Relaxed surfaces of BaKNi4P4 (P4/mmm)

Miller indices refer to the conventional cell with roughly a = 3.9 Å, c = 12.2 Å. A slab's termination, or an adsorbate's site, needn't be the most stable one. Unless it was free, the lattice is the bulk crystal's, which may come from another functional.

A (001) slab (2 Ba, 2 K, 8 Ni and 8 P atoms), relaxed in r2SCAN:
20
Lattice="5.4862 0 0 0 5.4862 0 0 0 28.0205" pbc="T T F"
K 2.743 0 8.23
P 0 0 9.909
P 2.743 2.743 9.909
Ni 1.363 1.38 10.979
Ni 4.124 1.38 10.979
Ni 1.363 4.106 10.979
Ni 4.124 4.106 10.979
P 2.743 0 12.041
P 0 2.743 12.091
Ba 0 0 14.01
Ba 2.743 2.743 14.01
P 2.743 0 15.93
P 0 2.743 15.98
Ni 1.38 1.363 17.041
Ni 4.106 1.363 17.041
Ni 1.38 4.124 17.041
Ni 4.106 4.124 17.041
P 0 0 18.111
P 2.743 2.743 18.111
K 0 2.743 19.79

A (001) slab with C added as an adsorbate (4 Ba, 1 C, 4 K, 16 Ni and 16 P atoms), relaxed in r2SCAN with the first 22 atoms held:
41
Lattice="5.4862 5.4862 0 -5.4862 5.4862 0 0 0 28.0205" pbc="T T F"
K -2.743 5.486 6.98
K 2.743 5.486 6.98
P 0 0 8.659
P -2.743 2.743 8.659
P 2.743 2.743 8.659
P 0 5.486 8.659
Ni -1.363 1.38 9.729
Ni 1.363 1.38 9.729
Ni -1.363 4.106 9.729
Ni 1.363 4.106 9.729
Ni -1.363 6.867 9.729
Ni 1.363 6.867 9.729
Ni -1.363 9.592 9.729
Ni 1.363 9.592 9.729
P 0 2.743 10.841
P -2.743 5.486 10.791
P 2.743 5.486 10.791
P 0 8.229 10.841
Ba 0 0 12.76
Ba -2.743 2.743 12.76
Ba 2.743 2.743 12.76
Ba 0 5.486 12.76
P -2.684 5.485 14.581
P -0.051 8.245 14.675
P 0.045 2.568 14.919
P 2.826 5.523 14.881
Ni -1.952 1.979 15.568
Ni -3.825 3.901 15.583
Ni -1.157 4.306 15.592
Ni -1.347 6.81 15.84
Ni 1.192 6.806 15.85
Ni 1.398 4.132 15.898
Ni -4.012 6.614 15.901
Ni -1.462 9.427 15.851
P -2.818 8.118 16.908
P 0.002 5.435 17.011
P 0.287 10.507 17.085
P 2.356 7.964 17.448
C 1.47 9.396 17.621
K -0.148 2.504 18.454
K -0.496 7.853 18.951

A (001) slab with C added as an adsorbate (4 Ba, 1 C, 4 K, 16 Ni and 16 P atoms), relaxed in r2SCAN with the first 22 atoms held:
41
Lattice="5.4862 5.4862 0 -5.4862 5.4862 0 0 0 28.0205" pbc="T T F"
K -2.743 5.486 6.98
K 2.743 5.486 6.98
P 0 0 8.659
P -2.743 2.743 8.659
P 2.743 2.743 8.659
P 0 5.486 8.659
Ni -1.363 1.38 9.729
Ni 1.363 1.38 9.729
Ni -1.363 4.106 9.729
Ni 1.363 4.106 9.729
Ni -1.363 6.867 9.729
Ni 1.363 6.867 9.729
Ni -1.363 9.592 9.729
Ni 1.363 9.592 9.729
P 0 2.743 10.841
P -2.743 5.486 10.791
P 2.743 5.486 10.791
P 0 8.229 10.841
Ba 0 0 12.76
Ba -2.743 2.743 12.76
Ba 2.743 2.743 12.76
Ba 0 5.486 12.76
P 0.03 2.79 14.685
P -2.743 5.448 14.682
P 2.743 5.503 14.684
P -0.03 8.276 14.685
Ni -1.322 1.358 15.735
Ni 1.322 6.844 15.735
Ni -1.413 4.069 15.775
Ni -4.022 6.93 15.76
Ni -1.464 6.93 15.76
Ni 1.413 9.555 15.775
Ni 1.437 4.1 15.893
Ni 4.049 4.1 15.893
C -2.743 8.117 16.578
P -5.402 5.5 16.756
P -0.084 5.5 16.756
P 2.743 8.144 16.858
P 2.743 3.855 17.801
K -0.061 2.681 18.563
K 0.061 8.167 18.563

A (001) slab with C added as an adsorbate (4 Ba, 1 C, 4 K, 16 Ni and 16 P atoms), relaxed in r2SCAN with the first 22 atoms held:
41
Lattice="5.4862 5.4862 0 -5.4862 5.4862 0 0 0 28.0205" pbc="T T F"
K -2.743 5.486 6.98
K 2.743 5.486 6.98
P 0 0 8.659
P -2.743 2.743 8.659
P 2.743 2.743 8.659
P 0 5.486 8.659
Ni -1.363 1.38 9.729
Ni 1.363 1.38 9.729
Ni -1.363 4.106 9.729
Ni 1.363 4.106 9.729
Ni -1.363 6.867 9.729
Ni 1.363 6.867 9.729
Ni -1.363 9.592 9.729
Ni 1.363 9.592 9.729
P 0 2.743 10.841
P -2.743 5.486 10.791
P 2.743 5.486 10.791
P 0 8.229 10.841
Ba 0 0 12.76
Ba -2.743 2.743 12.76
Ba 2.743 2.743 12.76
Ba 0 5.486 12.76
P -2.743 5.486 14.037
P 2.743 5.486 14.744
P 0 2.743 14.906
P 0 8.229 14.906
C -2.743 5.486 15.802
Ni 1.381 4.124 15.894
Ni 4.106 4.124 15.894
Ni 1.381 6.849 15.894
Ni 4.106 6.849 15.894
Ni -4.085 4.144 16.074
Ni -1.401 4.144 16.074
Ni -4.085 6.828 16.074
Ni -1.401 6.828 16.074
P 2.743 2.825 17.065
P 0.082 5.486 17.065
P 5.404 5.486 17.065
P 2.743 8.147 17.065
K 0 2.743 18.723
K 0 8.229 18.723

A (001) slab (4 Ba, 4 K, 16 Ni and 16 P atoms), relaxed in r2SCAN with the first 22 atoms held:
40
Lattice="5.4862 5.4862 0 -5.4862 5.4862 0 0 0 28.0205" pbc="T T F"
K -2.743 5.486 6.98
K 2.743 5.486 6.98
P 0 0 8.659
P -2.743 2.743 8.659
P 2.743 2.743 8.659
P 0 5.486 8.659
Ni -1.363 1.38 9.729
Ni 1.363 1.38 9.729
Ni -1.363 4.106 9.729
Ni 1.363 4.106 9.729
Ni -1.363 6.867 9.729
Ni 1.363 6.867 9.729
Ni -1.363 9.592 9.729
Ni 1.363 9.592 9.729
P 0 2.743 10.841
P -2.743 5.486 10.791
P 2.743 5.486 10.791
P 0 8.229 10.841
Ba 0 0 12.76
Ba -2.743 2.743 12.76
Ba 2.743 2.743 12.76
Ba 0 5.486 12.76
P 0.001 2.745 14.715
P -2.743 5.489 14.687
P 2.743 5.489 14.687
P -0.001 8.232 14.715
Ni -4.111 4.123 15.786
Ni -1.375 4.123 15.786
Ni 1.376 4.123 15.788
Ni 4.11 4.123 15.788
Ni -4.108 6.856 15.789
Ni -1.378 6.856 15.789
Ni 1.378 6.856 15.788
Ni 4.108 6.856 15.788
P -0.001 0.004 16.86
P -2.743 2.749 16.861
P 2.743 2.746 16.862
P 0.001 5.49 16.86
K -0.002 2.747 18.539
K 0.002 8.233 18.539

A (001) slab with O added as an adsorbate (4 Ba, 4 K, 16 Ni, 1 O and 16 P atoms), relaxed in r2SCAN with the first 22 atoms held:
41
Lattice="5.4862 5.4862 0 -5.4862 5.4862 0 0 0 28.0205" pbc="T T F"
K -2.743 5.486 6.98
K 2.743 5.486 6.98
P 0 0 8.659
P -2.743 2.743 8.659
P 2.743 2.743 8.659
P 0 5.486 8.659
Ni -1.363 1.38 9.729
Ni 1.363 1.38 9.729
Ni -1.363 4.106 9.729
Ni 1.363 4.106 9.729
Ni -1.363 6.867 9.729
Ni 1.363 6.867 9.729
Ni -1.363 9.592 9.729
Ni 1.363 9.592 9.729
P 0 2.743 10.841
P -2.743 5.486 10.791
P 2.743 5.486 10.791
P 0 8.229 10.841
Ba 0 0 12.76
Ba -2.743 2.743 12.76
Ba 2.743 2.743 12.76
Ba 0 5.486 12.76
P -0.016 2.743 14.702
P -2.743 5.489 14.688
P 2.743 5.484 14.688
P 0.016 8.229 14.702
Ni 1.396 1.4 15.787
Ni -4.106 4.122 15.801
Ni -1.381 4.122 15.801
Ni 1.397 4.085 15.787
Ni -1.397 6.887 15.787
Ni 1.38 6.851 15.801
Ni 4.105 6.851 15.801
Ni -1.397 9.572 15.787
P 0 0 16.806
P 0 5.486 16.805
P -2.743 2.743 16.892
P 2.743 2.743 16.938
O 2.742 2.743 18.485
K 0.083 2.743 18.649
K -0.084 8.229 18.65
